Relaxed structures: Fm-3m HfC(100) on I-42m V3S(110)

3 cells of HfC(100) on 1 of V3S(110), with [001] along [001]; the film is strained by −2.4% and −4.5% in the plane and +1.2% along its normal. The learned potential PET-MAD placed the film on the substrate, for up to three pairs of terminations. DFT then relaxed up to 6 Å on each side of the interface, with the rest of the substrate held and the rest of the film rigid, and the same atoms of each slab alone.

The interface (15 C, 15 Hf, 8 S and 24 V atoms), relaxed in r2SCAN+rVV10:
62
Lattice="4.5212 0 0 2.2606 6.6343 0 0 0 35.84" pbc="T T F"
V 5.488 6.63 6.54
S 4.582 1.863 6.672
S 2.325 4.764 6.668
V 2.299 2.426 6.84
V 4.562 4.202 6.845
V 3.44 6.63 7.635
V 3.38 1.239 8.879
V 1.056 2.585 8.889
V 3.315 4.04 8.896
V 5.641 5.39 8.88
V 3.487 6.633 10.109
S 4.536 1.897 10.828
S 2.277 4.738 10.833
V 2.261 2.373 11.236
V 4.521 4.261 11.236
V 3.428 0 11.519
V 1.167 0 12.841
V 4.521 2.365 13.148
V 2.261 4.264 13.15
S 2.262 1.919 13.586
S 4.523 4.712 13.585
V 5.69 6.631 14.294
V 1.083 1.195 15.485
V 3.373 2.662 15.492
V 5.636 3.96 15.488
V 3.344 5.427 15.484
V 5.738 6.623 16.748
S 2.175 2.046 17.365
S 4.434 4.569 17.362
V 4.419 2.284 17.986
V 2.154 4.335 17.986
V 3.679 6.625 18.033
C 4.206 2.206 20.023
C 1.945 4.41 20.023
C 4.133 6.625 20.024
Hf 1.947 2.196 20.112
Hf 4.208 4.42 20.112
Hf 6.39 6.625 20.106
C 1.92 2.201 22.381
Hf 4.183 2.202 22.396
Hf 1.922 4.413 22.396
C 4.181 4.414 22.381
Hf 4.169 6.625 22.404
C 6.43 6.624 22.374
Hf 1.917 2.202 24.729
C 4.177 2.202 24.729
C 1.917 4.413 24.729
Hf 4.177 4.413 24.729
C 4.177 6.625 24.729
Hf 6.438 6.625 24.729
Hf 4.179 2.202 27.029
Hf 1.918 4.413 27.029
Hf 4.179 6.625 27.029
C 1.916 2.201 27.095
C 4.176 4.412 27.095
C 6.437 6.624 27.095
Hf 1.917 2.201 29.32
Hf 4.177 4.412 29.32
Hf 6.438 6.624 29.32
C 4.178 2.201 29.417
C 1.917 4.412 29.417
C 4.178 6.624 29.417

The strained slab of Fm-3m HfC(100) alone (15 C and 15 Hf atoms), relaxed in r2SCAN+rVV10:
30
Lattice="4.5212 0 0 2.2606 6.6343 0 0 0 22.4" pbc="T T F"
C 4.191 2.193 6.484
C 1.93 4.404 6.484
C 4.191 6.616 6.484
Hf 1.93 2.193 6.581
Hf 4.19 4.404 6.581
Hf 6.451 6.616 6.581
C 1.93 2.193 8.832
C 4.19 4.404 8.832
C 6.451 6.616 8.832
Hf 4.19 2.193 8.881
Hf 1.93 4.404 8.881
Hf 4.19 6.616 8.881
Hf 1.93 2.193 11.2
C 4.191 2.193 11.2
C 1.93 4.404 11.2
Hf 4.191 4.404 11.2
C 4.191 6.616 11.2
Hf 6.451 6.616 11.2
Hf 4.192 2.193 13.5
Hf 1.931 4.404 13.5
Hf 4.192 6.616 13.5
C 1.929 2.192 13.566
C 4.19 4.404 13.566
C 6.45 6.615 13.566
Hf 1.93 2.192 15.791
Hf 4.19 4.404 15.791
Hf 6.451 6.615 15.791
C 4.191 2.192 15.888
C 1.93 4.404 15.888
C 4.191 6.615 15.888
